Relaxed structures from a DFT study of Sn on Si's site at the single Shockley stacking fault (3,1) on (0001) in SiC (P63mc); 4H polytype

They can include metastable forms, forms that only their symmetry keeps from distorting, and reference structures, such as a clean host or a free molecule. Many lattices were held, and may come from another functional. Learned potentials proposed many of the starting structures, and made any amorphous part.

A periodic cell with the fault and a point defect at one site (144 C, 143 Si and 1 Sn atoms), relaxed in r2SCAN:
288
Lattice="9.2277 -5.3276 0 0 10.6552 0 -1.538 -0.8879 30.2142" pbc="T T T"
Si 4.614 -2.664 0.001
Si 7.69 -2.664 0.001
Si 0 0 0.001
Si 3.076 0 0.001
Si 6.152 0 0.001
Si 1.538 2.664 0.001
Si 4.614 2.664 0.001
Si 7.69 2.664 0.001
Si 0 5.328 0.001
Si 3.076 5.327 0.001
Si 6.152 5.328 0.001
Si 1.538 7.991 0.001
C 4.614 -2.664 1.893
C 7.69 -2.664 1.893
C 0 0 1.893
C 3.076 0 1.893
C 6.152 0 1.893
C 1.538 2.663 1.893
C 4.614 2.663 1.893
C 7.69 2.663 1.893
C 0 5.327 1.893
C 3.076 5.327 1.893
C 6.152 5.327 1.893
C 1.538 7.991 1.893
Si 7.69 -4.44 2.515
Si 3.076 -1.776 2.515
Si 6.152 -1.776 2.515
Si 1.538 0.888 2.515
Si 4.614 0.888 2.515
Si 7.689 0.887 2.515
Si 0 3.551 2.515
Si 3.076 3.551 2.515
Si 6.152 3.551 2.515
Si 1.538 6.215 2.515
Si 4.614 6.215 2.515
Si 0 8.879 2.515
C 7.689 -4.441 4.4
C 3.075 -1.777 4.4
C 6.151 -1.777 4.4
C 1.537 0.887 4.401
C 4.613 0.887 4.401
C 7.688 0.887 4.4
C -0.001 3.551 4.4
C 3.075 3.55 4.401
C 6.151 3.551 4.4
C 1.537 6.214 4.4
C 4.613 6.214 4.4
C -0.001 8.878 4.4
Si 6.151 -3.553 5.028
Si 1.537 -0.889 5.03
Si 4.613 -0.889 5.03
Si 7.689 -0.889 5.029
Si -0.001 1.775 5.03
Si 3.075 1.775 5.031
Si 6.15 1.775 5.03
Si 1.537 4.438 5.03
Si 4.613 4.438 5.03
Si 7.688 4.438 5.029
Si -0.001 7.102 5.028
Si 3.075 7.103 5.029
C 6.151 -3.553 6.917
C 1.537 -0.889 6.922
C 4.613 -0.889 6.922
C 7.689 -0.89 6.921
C -0.001 1.774 6.922
C 3.075 1.775 6.924
C 6.151 1.774 6.922
C 1.537 4.439 6.922
C 4.613 4.438 6.922
C 7.688 4.438 6.921
C -0.001 7.102 6.917
C 3.075 7.103 6.921
Si 7.687 -4.441 7.541
Si 3.075 -1.777 7.545
Si 6.152 -1.779 7.541
Si 1.536 0.886 7.546
Si 4.613 0.886 7.546
Si 7.691 0.887 7.541
Si -0.001 3.55 7.545
Si 3.075 3.551 7.546
Si 6.151 3.55 7.545
Si 1.536 6.216 7.541
Si 4.614 6.216 7.541
Si -0.002 8.876 7.541
C 7.685 -4.441 9.426
C 3.076 -1.776 9.432
C 6.154 -1.78 9.426
C 1.535 0.886 9.433
C 4.616 0.885 9.433
C 7.694 0.887 9.426
C 0 3.551 9.432
C 3.075 3.554 9.433
C 6.15 3.55 9.432
C 1.535 6.219 9.426
C 4.616 6.219 9.426
C -0.003 8.875 9.426
Si 4.615 -2.662 10.061
Si 7.691 -2.667 10.06
Si -0.01 -0.007 10.05
Si 3.076 -0.001 10.063
Si 6.162 -0.007 10.05
Si 1.537 2.663 10.063
Si 4.614 2.663 10.063
Si 7.688 2.66 10.061
Si 0.003 5.327 10.061
Si 3.076 5.339 10.05
Si 6.149 5.327 10.061
Si 1.536 7.994 10.061
C -0.022 -0.013 11.931
C 6.175 -0.013 11.932
C 3.077 5.353 11.931
C 4.617 -2.657 11.956
C 7.695 -2.67 11.956
C 3.076 0.002 11.96
C 1.541 2.662 11.959
C 4.612 2.662 11.959
C 7.686 2.657 11.956
C 0.008 5.326 11.956
C 6.145 5.326 11.956
C 1.535 7.998 11.956
Si 7.682 -4.446 12.58
Si 3.076 -1.773 12.583
Si 6.162 -1.78 12.58
Si 1.507 0.87 12.551
Si 4.646 0.87 12.551
Si 7.699 0.882 12.58
Si 0.003 3.55 12.583
Si 6.149 3.549 12.583
Si 3.076 3.588 12.55
Si 1.54 6.225 12.58
Si 4.614 6.226 12.58
Si -0.009 8.875 12.58
C 1.375 0.794 14.406
C 4.778 0.794 14.406
C 3.077 3.741 14.405
C 7.661 -4.45 14.472
C 3.077 -1.767 14.475
C 6.177 -1.796 14.472
C 7.72 0.878 14.472
C 0.009 3.547 14.475
C 6.145 3.548 14.475
C 1.533 6.247 14.472
C 4.621 6.247 14.472
C -0.023 8.859 14.472
Si 6.153 -3.551 15.1
Si 1.507 -0.92 15.096
Si 4.647 -0.92 15.096
Si 7.7 -0.893 15.102
Si -0.043 1.765 15.096
Sn 3.077 1.777 15.103
Si 6.197 1.765 15.096
Si 7.683 4.435 15.102
Si 1.527 4.484 15.096
Si 4.627 4.484 15.096
Si 0.001 7.103 15.1
Si 3.077 7.114 15.102
C 6.154 -3.551 16.993
C 1.54 -0.886 16.993
C 4.615 -0.886 16.993
C 7.692 -0.888 16.994
C 0.003 1.775 16.993
C 6.152 1.776 16.993
C 1.541 4.44 16.993
C 4.614 4.439 16.993
C 7.69 4.439 16.994
C 0.002 7.104 16.993
C 3.078 7.105 16.994
C 3.077 1.776 17.195
Si 4.617 -2.664 17.627
Si 7.691 -2.664 17.627
Si 0.001 0 17.628
Si 6.153 0 17.628
Si 7.692 2.663 17.627
Si 0.001 5.329 17.627
Si 3.078 5.329 17.628
Si 6.153 5.329 17.627
Si 1.538 7.991 17.627
Si 3.077 -0.018 17.67
Si 1.523 2.674 17.67
Si 4.631 2.674 17.67
C 4.615 -2.665 19.521
C 7.689 -2.663 19.521
C 0.003 0.001 19.524
C 6.151 0.002 19.524
C 7.692 2.664 19.521
C 0 5.329 19.521
C 3.077 5.326 19.524
C 6.154 5.329 19.522
C 1.539 7.99 19.521
C 3.077 -0.016 19.552
C 1.524 2.672 19.552
C 4.629 2.673 19.552
Si 6.153 -3.551 20.151
Si 1.536 -0.893 20.163
Si 4.618 -0.893 20.163
Si 7.69 -0.887 20.151
Si -0.005 1.776 20.163
Si 3.077 1.776 20.157
Si 6.159 1.777 20.163
Si 1.536 4.445 20.163
Si 4.618 4.445 20.163
Si 7.691 4.44 20.151
Si 0.001 7.104 20.151
Si 3.077 7.103 20.151
C 6.152 -3.552 22.044
C 7.691 -0.889 22.045
C 3.076 1.776 22.049
C 7.689 4.439 22.045
C 0.001 7.103 22.044
C 3.076 7.105 22.045
C 1.535 -0.889 22.052
C 4.618 -0.889 22.052
C -0.003 1.774 22.052
C 6.156 1.774 22.052
C 1.539 4.444 22.052
C 4.614 4.444 22.052
Si 4.615 -2.665 22.671
Si 7.689 -2.664 22.671
Si -0.002 -0.001 22.674
Si 3.076 -0.001 22.671
Si 6.155 -0.001 22.674
Si 1.538 2.664 22.671
Si 4.615 2.664 22.671
Si 7.692 2.664 22.671
Si 0 5.329 22.671
Si 3.076 5.33 22.673
Si 6.153 5.329 22.671
Si 1.538 7.99 22.671
C 4.615 -2.665 24.557
C 7.689 -2.663 24.557
C 0 0 24.558
C 3.076 0 24.557
C 6.153 0 24.558
C 1.538 2.664 24.557
C 4.615 2.664 24.557
C 7.691 2.664 24.557
C 0 5.328 24.557
C 3.076 5.329 24.558
C 6.153 5.328 24.557
C 1.538 7.991 24.557
Si 7.69 -4.439 25.187
Si 3.077 -1.776 25.186
Si 6.152 -1.776 25.187
Si 1.538 0.888 25.186
Si 4.615 0.888 25.186
Si 7.69 0.889 25.187
Si 0 3.552 25.186
Si 3.076 3.552 25.186
Si 6.153 3.552 25.186
Si 1.538 6.216 25.187
Si 4.615 6.216 25.187
Si 0.001 8.879 25.187
C 7.69 -4.439 27.079
C 3.077 -1.776 27.078
C 6.152 -1.776 27.079
C 1.538 0.888 27.078
C 4.614 0.888 27.078
C 7.69 0.888 27.079
C 0 3.552 27.078
C 3.076 3.552 27.078
C 6.153 3.552 27.078
C 1.538 6.216 27.079
C 4.615 6.216 27.079
C 0.001 8.88 27.079
Si 4.614 -2.664 27.701
Si 7.69 -2.663 27.701
Si 0.001 0 27.701
Si 3.076 0 27.7
Si 6.152 0 27.701
Si 1.538 2.664 27.7
Si 4.614 2.664 27.7
Si 7.69 2.664 27.701
Si 0 5.328 27.701
Si 3.076 5.328 27.701
Si 6.152 5.328 27.701
Si 1.538 7.992 27.701
C 4.614 -2.664 29.587
C 7.69 -2.664 29.586
C 0.001 0 29.587
C 3.076 0 29.586
C 6.152 0 29.587
C 1.538 2.664 29.586
C 4.614 2.664 29.586
C 7.69 2.664 29.586
C 0 5.328 29.587
C 3.076 5.328 29.586
C 6.152 5.328 29.587
C 1.538 7.991 29.586

A periodic cell with the fault and a point defect at one site (144 C, 143 Si and 1 Sn atoms), relaxed in r2SCAN:
288
Lattice="9.2277 -5.3276 0 0 10.6552 0 -1.538 -0.8879 30.2142" pbc="T T T"
Si 4.614 -2.665 0.005
Si 7.69 -2.665 0.004
Si 0.001 -0.001 0.004
Si 3.077 -0.001 0.004
Si 6.152 -0.001 0.005
Si 1.539 2.663 0.004
Si 4.615 2.663 0.004
Si 7.691 2.663 0.005
Si 0.001 5.326 0.005
Si 3.077 5.327 0.005
Si 6.153 5.327 0.005
Si 1.538 7.99 0.004
C 4.614 -2.665 1.897
C 7.69 -2.665 1.896
C 0 -0.001 1.896
C 3.076 -0.001 1.896
C 6.152 -0.001 1.897
C 1.538 2.663 1.896
C 4.614 2.663 1.896
C 7.69 2.663 1.896
C 0.001 5.327 1.896
C 3.076 5.327 1.897
C 6.152 5.327 1.896
C 1.538 7.991 1.896
Si 7.69 -4.441 2.518
Si 3.076 -1.777 2.518
Si 6.152 -1.777 2.518
Si 1.538 0.887 2.518
Si 4.614 0.887 2.518
Si 7.69 0.887 2.518
Si 0.001 3.551 2.518
Si 3.076 3.551 2.518
Si 6.152 3.551 2.518
Si 1.538 6.215 2.518
Si 4.614 6.215 2.518
Si 0 8.878 2.518
C 7.69 -4.441 4.404
C 3.076 -1.777 4.404
C 6.152 -1.777 4.404
C 1.538 0.887 4.404
C 4.614 0.887 4.404
C 7.69 0.887 4.404
C 0 3.55 4.403
C 3.076 3.55 4.404
C 6.152 3.551 4.404
C 1.538 6.214 4.404
C 4.614 6.214 4.404
C 0 8.878 4.404
Si 6.152 -3.553 5.033
Si 1.538 -0.889 5.033
Si 4.614 -0.889 5.033
Si 7.69 -0.889 5.033
Si 0 1.775 5.033
Si 3.076 1.775 5.033
Si 6.152 1.775 5.033
Si 1.538 4.438 5.033
Si 4.614 4.438 5.033
Si 7.69 4.438 5.033
Si 0 7.102 5.033
Si 3.076 7.102 5.033
C 6.151 -3.553 6.925
C 1.537 -0.889 6.925
C 4.613 -0.889 6.924
C 7.689 -0.889 6.924
C -0.001 1.775 6.925
C 3.075 1.775 6.925
C 6.151 1.775 6.924
C 1.537 4.439 6.924
C 4.613 4.438 6.924
C 7.689 4.438 6.925
C -0.001 7.102 6.925
C 3.076 7.102 6.924
Si 7.689 -4.441 7.547
Si 3.076 -1.777 7.547
Si 6.152 -1.777 7.546
Si 1.537 0.887 7.547
Si 4.613 0.886 7.546
Si 7.689 0.887 7.546
Si -0.001 3.551 7.547
Si 3.075 3.551 7.546
Si 6.151 3.55 7.547
Si 1.538 6.215 7.546
Si 4.613 6.214 7.546
Si -0.001 8.878 7.547
C 7.69 -4.441 9.433
C 3.077 -1.777 9.433
C 6.153 -1.776 9.432
C 1.538 0.887 9.433
C 4.614 0.886 9.432
C 7.689 0.888 9.432
C 0 3.552 9.433
C 3.075 3.552 9.432
C 6.15 3.55 9.433
C 1.539 6.215 9.432
C 4.614 6.214 9.432
C 0 8.879 9.433
Si 4.617 -2.666 10.06
Si 7.69 -2.664 10.062
Si 0 -0.001 10.063
Si 3.076 -0.001 10.062
Si 6.152 -0.001 10.064
Si 1.538 2.663 10.062
Si 4.611 2.661 10.06
Si 7.69 2.663 10.062
Si 0 5.331 10.06
Si 3.076 5.327 10.064
Si 6.152 5.327 10.062
Si 1.538 7.991 10.062
C 4.622 -2.668 11.949
C 4.607 2.659 11.949
C 0.001 5.336 11.949
C 7.692 -2.663 11.954
C 0.001 0 11.956
C 3.076 -0.002 11.954
C 6.153 0 11.958
C 1.537 2.664 11.954
C 7.689 2.665 11.954
C 3.077 5.327 11.958
C 6.153 5.326 11.954
C 1.54 7.992 11.954
Si 7.691 -4.44 12.579
Si 3.087 -1.782 12.567
Si 6.156 -1.777 12.58
Si 1.539 0.888 12.579
Si 4.612 0.886 12.58
Si 7.69 0.891 12.58
Si 6.143 3.546 12.567
Si 0.001 3.563 12.567
Si 3.073 3.55 12.58
Si 1.539 6.219 12.58
Si 4.617 6.213 12.58
Si 0.001 8.879 12.579
C 3.098 -1.788 14.443
C 6.132 3.539 14.443
C 0.001 3.576 14.443
C 7.693 -4.441 14.47
C 6.16 -1.778 14.469
C 1.538 0.887 14.47
C 4.61 0.883 14.469
C 7.689 0.895 14.469
C 3.07 3.55 14.469
C 1.541 6.223 14.469
C 4.621 6.21 14.469
C 0.001 8.882 14.47
Si 6.157 -3.554 15.098
Si 1.57 -0.905 15.064
Si 4.623 -0.894 15.093
Si 7.692 -0.878 15.093
Si 0.001 1.811 15.064
Si 3.074 1.774 15.098
Si 6.144 1.772 15.093
Si 1.538 4.45 15.093
Si 4.607 4.434 15.093
Si 7.66 4.422 15.064
Si 0.001 7.108 15.098
Si 3.086 7.099 15.093
C 1.702 -0.982 16.919
C 0.001 1.964 16.919
C 7.527 4.345 16.919
C 6.163 -3.557 16.991
C 4.646 -0.9 16.985
C 7.686 -0.856 16.985
C 3.068 1.77 16.99
C 6.128 1.755 16.985
C 4.584 4.428 16.985
C 1.545 4.472 16.985
C 0.001 7.114 16.991
C 3.102 7.083 16.985
Si 4.625 -2.67 17.62
Si 7.682 -2.618 17.614
Sn 0.001 0 17.622
Si 3.121 -0.015 17.613
Si 6.153 0 17.618
Si 7.656 2.633 17.614
Si 1.548 2.709 17.614
Si 4.604 2.658 17.619
Si 0.001 5.339 17.62
Si 3.077 5.327 17.618
Si 6.108 5.313 17.614
Si 1.574 7.96 17.614
C 4.617 -2.666 19.516
C 7.694 -2.663 19.515
C 3.075 -0.004 19.515
C 6.152 0 19.515
C 1.535 2.664 19.515
C 4.612 2.662 19.516
C 7.688 2.666 19.515
C 0.001 5.33 19.516
C 3.077 5.327 19.515
C 6.154 5.323 19.515
C 1.541 7.994 19.515
C 0.001 -0.001 19.716
Si 6.155 -3.554 20.146
Si 4.616 -0.89 20.148
Si 7.69 -0.886 20.148
Si 3.074 1.774 20.146
Si 6.15 1.774 20.148
Si 1.538 4.442 20.148
Si 4.612 4.438 20.148
Si 0.001 7.106 20.146
Si 3.079 7.102 20.148
Si 1.556 -0.898 20.194
Si 0.001 1.795 20.194
Si 7.673 4.429 20.194
C 6.155 -3.554 22.044
C 4.616 -0.89 22.043
C 7.689 -0.887 22.043
C 3.073 1.773 22.043
C 6.15 1.774 22.043
C 1.538 4.441 22.043
C 4.612 4.438 22.043
C 0 7.106 22.044
C 3.078 7.101 22.043
C 1.552 -0.897 22.075
C 0 1.791 22.075
C 7.676 4.431 22.075
Si 4.615 -2.666 22.667
Si 7.687 -2.659 22.679
Si 0 -0.001 22.675
Si 3.083 -0.001 22.679
Si 6.152 -0.001 22.668
Si 1.541 2.669 22.679
Si 4.612 2.662 22.667
Si 7.686 2.657 22.679
Si 0 5.329 22.667
Si 3.076 5.327 22.668
Si 6.145 5.327 22.679
Si 1.541 7.985 22.679
C 4.613 -2.665 24.555
C 7.687 -2.663 24.563
C 0 -0.001 24.561
C 3.08 0.001 24.563
C 6.152 -0.001 24.556
C 1.542 2.665 24.563
C 4.615 2.663 24.555
C 7.69 2.659 24.563
C 0 5.326 24.555
C 3.076 5.327 24.556
C 6.149 5.328 24.563
C 1.538 7.986 24.563
Si 7.689 -4.44 25.19
Si 3.077 -1.777 25.188
Si 6.15 -1.776 25.189
Si 1.539 0.887 25.19
Si 4.616 0.888 25.189
Si 7.69 0.884 25.189
Si 0 3.551 25.188
Si 3.079 3.552 25.189
Si 6.152 3.551 25.188
Si 1.538 6.212 25.189
Si 4.612 6.216 25.189
Si 0 8.877 25.19
C 7.69 -4.44 27.081
C 3.077 -1.777 27.081
C 6.151 -1.776 27.081
C 1.539 0.887 27.081
C 4.616 0.888 27.081
C 7.691 0.885 27.082
C 0.001 3.551 27.081
C 3.078 3.551 27.081
C 6.152 3.551 27.08
C 1.539 6.213 27.081
C 4.613 6.215 27.081
C 0.001 8.878 27.081
Si 4.614 -2.664 27.704
Si 7.69 -2.665 27.703
Si 0.001 -0.001 27.703
Si 3.077 -0.001 27.703
Si 6.152 -0.001 27.704
Si 1.539 2.663 27.703
Si 4.615 2.663 27.704
Si 7.691 2.662 27.703
Si 0.001 5.326 27.704
Si 3.077 5.327 27.704
Si 6.152 5.327 27.703
Si 1.539 7.99 27.703
C 4.614 -2.665 29.59
C 7.69 -2.665 29.589
C 0.001 -0.001 29.589
C 3.077 -0.001 29.589
C 6.152 -0.001 29.59
C 1.539 2.663 29.589
C 4.615 2.663 29.59
C 7.69 2.663 29.589
C 0.001 5.326 29.59
C 3.076 5.327 29.59
C 6.152 5.327 29.589
C 1.539 7.99 29.589

A periodic cell with the fault and a point defect at one site (144 C, 143 Si and 1 Sn atoms), relaxed in r2SCAN:
288
Lattice="9.2277 -5.3276 0 0 10.6552 0 -1.538 -0.8879 30.2142" pbc="T T T"
Si 4.614 -2.664 -0.002
Si 7.69 -2.664 -0.002
Si 0 0 -0.002
Si 3.076 0 -0.001
Si 6.151 0 -0.002
Si 1.538 2.664 -0.001
Si 4.614 2.664 -0.002
Si 7.69 2.664 -0.002
Si 0 5.327 -0.003
Si 3.076 5.327 -0.003
Si 6.152 5.328 -0.003
Si 1.538 7.991 -0.002
C 4.613 -2.664 1.889
C 7.689 -2.664 1.89
C 0 0 1.891
C 3.075 0 1.891
C 6.151 0 1.889
C 1.537 2.663 1.891
C 4.613 2.663 1.89
C 7.69 2.664 1.889
C -0.001 5.327 1.889
C 3.075 5.327 1.889
C 6.152 5.327 1.889
C 1.537 7.991 1.89
Si 7.689 -4.44 2.512
Si 3.075 -1.776 2.512
Si 6.151 -1.776 2.51
Si 1.537 0.887 2.513
Si 4.613 0.888 2.512
Si 7.689 0.887 2.51
Si -0.001 3.551 2.512
Si 3.075 3.551 2.512
Si 6.151 3.551 2.51
Si 1.537 6.215 2.51
Si 4.613 6.215 2.51
Si 0 8.879 2.512
C 7.688 -4.44 4.398
C 3.074 -1.777 4.398
C 6.149 -1.777 4.395
C 1.536 0.887 4.399
C 4.612 0.887 4.398
C 7.688 0.887 4.394
C -0.002 3.55 4.398
C 3.074 3.55 4.398
C 6.151 3.551 4.395
C 1.536 6.214 4.395
C 4.612 6.214 4.394
C -0.001 8.878 4.398
Si 6.148 -3.552 5.024
Si 1.536 -0.888 5.029
Si 4.612 -0.89 5.026
Si 7.686 -0.889 5.024
Si -0.001 1.774 5.029
Si 3.073 1.774 5.029
Si 6.151 1.776 5.024
Si 1.536 4.439 5.026
Si 4.614 4.439 5.024
Si 7.687 4.438 5.026
Si -0.002 7.1 5.025
Si 3.074 7.1 5.024
C 6.147 -3.55 6.915
C 1.536 -0.889 6.923
C 4.612 -0.889 6.918
C 7.684 -0.888 6.915
C -0.002 1.775 6.923
C 3.074 1.774 6.923
C 6.153 1.777 6.915
C 1.536 4.438 6.918
C 4.616 4.44 6.915
C 7.688 4.439 6.918
C -0.001 7.098 6.915
C 3.073 7.098 6.915
Si 7.682 -4.438 7.536
Si 3.075 -1.784 7.536
Si 6.149 -1.776 7.543
Si 4.618 0.889 7.536
Si 7.688 0.887 7.54
Si -0.007 3.554 7.536
Si 3.079 3.555 7.536
Si 6.152 3.551 7.543
Si 1.536 6.213 7.542
Si 4.612 6.214 7.54
Si -0.003 8.872 7.536
Si 1.536 0.887 7.554
C 7.676 -4.437 9.417
C 3.078 -1.79 9.417
C 6.151 -1.777 9.432
C 4.626 0.891 9.417
C 7.689 0.887 9.426
C -0.01 3.56 9.417
C 3.085 3.56 9.417
C 6.151 3.551 9.432
C 1.537 6.215 9.432
C 4.613 6.215 9.426
C -0.004 8.866 9.417
C 1.537 0.887 9.458
Si -0.033 -0.019 10.036
Si 3.107 -0.019 10.036
Si 1.537 2.7 10.036
Si 4.618 -2.67 10.063
Si 7.69 -2.665 10.059
Si 6.158 -0.002 10.063
Si 4.612 2.663 10.059
Si 7.685 2.657 10.063
Si -0.004 5.334 10.063
Si 3.078 5.334 10.063
Si 6.144 5.326 10.063
Si 1.537 7.992 10.059
C -0.164 -0.095 11.896
C 3.24 -0.094 11.896
C 1.538 2.853 11.896
C 4.636 -2.686 11.96
C 7.698 -2.668 11.958
C 6.182 -0.008 11.96
C 7.668 2.641 11.961
C 4.606 2.659 11.958
C 6.122 5.32 11.96
C -0.008 5.358 11.96
C 3.084 5.358 11.96
C 1.538 8 11.958
Si 7.646 -4.449 12.582
Si 3.107 -1.809 12.582
Si 6.16 -1.78 12.585
Sn 1.538 0.888 12.598
Si 4.658 0.878 12.582
Si 7.69 0.888 12.59
Si 6.144 3.547 12.585
Si -0.013 3.595 12.582
Si 3.09 3.595 12.582
Si 1.538 6.224 12.585
Si 4.614 6.215 12.59
Si -0.03 8.846 12.582
C 7.691 -4.439 14.479
C 3.076 -1.775 14.479
C 6.153 -1.776 14.478
C 4.614 0.889 14.479
C 7.691 0.888 14.482
C 0.001 3.551 14.479
C 3.077 3.551 14.479
C 6.152 3.551 14.478
C 1.539 6.217 14.478
C 4.615 6.216 14.482
C 0.001 8.88 14.479
C 1.539 0.888 14.689
Si 6.152 -3.551 15.108
Si 4.615 -0.888 15.106
Si 7.69 -0.887 15.108
Si 6.154 1.777 15.108
Si 1.539 4.44 15.106
Si 4.616 4.44 15.108
Si 7.69 4.44 15.107
Si 0.001 7.103 15.109
Si 3.076 7.102 15.108
Si 1.539 -0.908 15.154
Si -0.017 1.786 15.154
Si 3.094 1.786 15.154
C 6.152 -3.549 16.999
C 1.539 -0.905 17.031
C 4.615 -0.887 16.997
C 7.689 -0.887 16.999
C -0.014 1.785 17.031
C 3.093 1.785 17.031
C 6.154 1.778 16.999
C 1.539 4.439 16.997
C 4.617 4.44 16.999
C 7.692 4.44 16.997
C 0.002 7.102 16.999
C 3.076 7.102 16.999
Si 4.613 -2.664 17.629
Si 7.682 -2.658 17.644
Si -0.001 -0.001 17.639
Si 3.08 -0.001 17.639
Si 6.152 0.002 17.628
Si 1.539 2.667 17.639
Si 4.625 2.67 17.644
Si 7.693 2.664 17.629
Si 0 5.326 17.629
Si 3.079 5.327 17.629
Si 6.154 5.33 17.629
Si 1.539 7.981 17.644
C 4.614 -2.663 19.522
C 7.686 -2.66 19.532
C 0 0 19.529
C 3.078 0 19.529
C 6.152 0.002 19.522
C 1.539 2.666 19.529
C 4.621 2.667 19.532
C 7.693 2.664 19.522
C 0.001 5.327 19.522
C 3.078 5.327 19.522
C 6.154 5.329 19.522
C 1.539 7.986 19.532
Si 6.151 -3.551 20.154
Si 1.539 -0.89 20.154
Si 4.616 -0.888 20.153
Si 7.689 -0.886 20.154
Si -0.001 1.777 20.154
Si 3.079 1.777 20.154
Si 6.156 1.777 20.154
Si 1.539 4.441 20.153
Si 4.617 4.442 20.154
Si 7.69 4.44 20.153
Si 0 7.102 20.154
Si 3.078 7.102 20.154
C 6.151 -3.552 22.045
C 1.538 -0.888 22.045
C 4.615 -0.888 22.045
C 7.69 -0.887 22.045
C 0 1.776 22.045
C 3.077 1.776 22.045
C 6.153 1.776 22.046
C 1.539 4.441 22.045
C 4.615 4.441 22.045
C 7.69 4.439 22.045
C 0 7.103 22.046
C 3.077 7.103 22.045
Si 4.615 -2.664 22.669
Si 7.69 -2.663 22.667
Si 0 0 22.668
Si 3.077 0 22.667
Si 6.153 0 22.669
Si 1.539 2.664 22.667
Si 4.615 2.664 22.667
Si 7.69 2.664 22.669
Si 0.001 5.328 22.669
Si 3.077 5.328 22.669
Si 6.152 5.328 22.669
Si 1.539 7.991 22.667
C 4.614 -2.664 24.554
C 7.69 -2.664 24.553
C 0 0 24.553
C 3.076 0 24.553
C 6.152 0 24.554
C 1.538 2.664 24.553
C 4.614 2.664 24.553
C 7.69 2.664 24.554
C 0 5.327 24.554
C 3.076 5.328 24.554
C 6.152 5.328 24.554
C 1.538 7.991 24.553
Si 7.69 -4.439 25.183
Si 3.076 -1.776 25.183
Si 6.152 -1.776 25.183
Si 1.538 0.888 25.182
Si 4.614 0.888 25.183
Si 7.69 0.888 25.183
Si 0 3.552 25.183
Si 3.076 3.552 25.183
Si 6.152 3.552 25.183
Si 1.538 6.216 25.183
Si 4.614 6.216 25.183
Si 0 8.879 25.183
C 7.69 -4.44 27.075
C 3.076 -1.776 27.075
C 6.152 -1.776 27.075
C 1.538 0.888 27.074
C 4.613 0.888 27.075
C 7.689 0.888 27.075
C 0 3.551 27.075
C 3.076 3.551 27.075
C 6.151 3.551 27.075
C 1.538 6.215 27.075
C 4.614 6.215 27.075
C 0 8.879 27.075
Si 4.614 -2.664 27.697
Si 7.69 -2.664 27.697
Si 0 0 27.697
Si 3.075 0 27.697
Si 6.151 0 27.697
Si 1.538 2.663 27.697
Si 4.613 2.664 27.697
Si 7.69 2.664 27.697
Si 0 5.327 27.697
Si 3.076 5.327 27.697
Si 6.152 5.327 27.697
Si 1.538 7.991 27.697
C 4.614 -2.664 29.583
C 7.69 -2.664 29.583
C 0 0 29.583
C 3.076 0 29.583
C 6.152 0 29.583
C 1.538 2.663 29.583
C 4.614 2.664 29.583
C 7.69 2.664 29.583
C 0 5.328 29.583
C 3.076 5.328 29.583
C 6.152 5.328 29.583
C 1.538 7.992 29.583
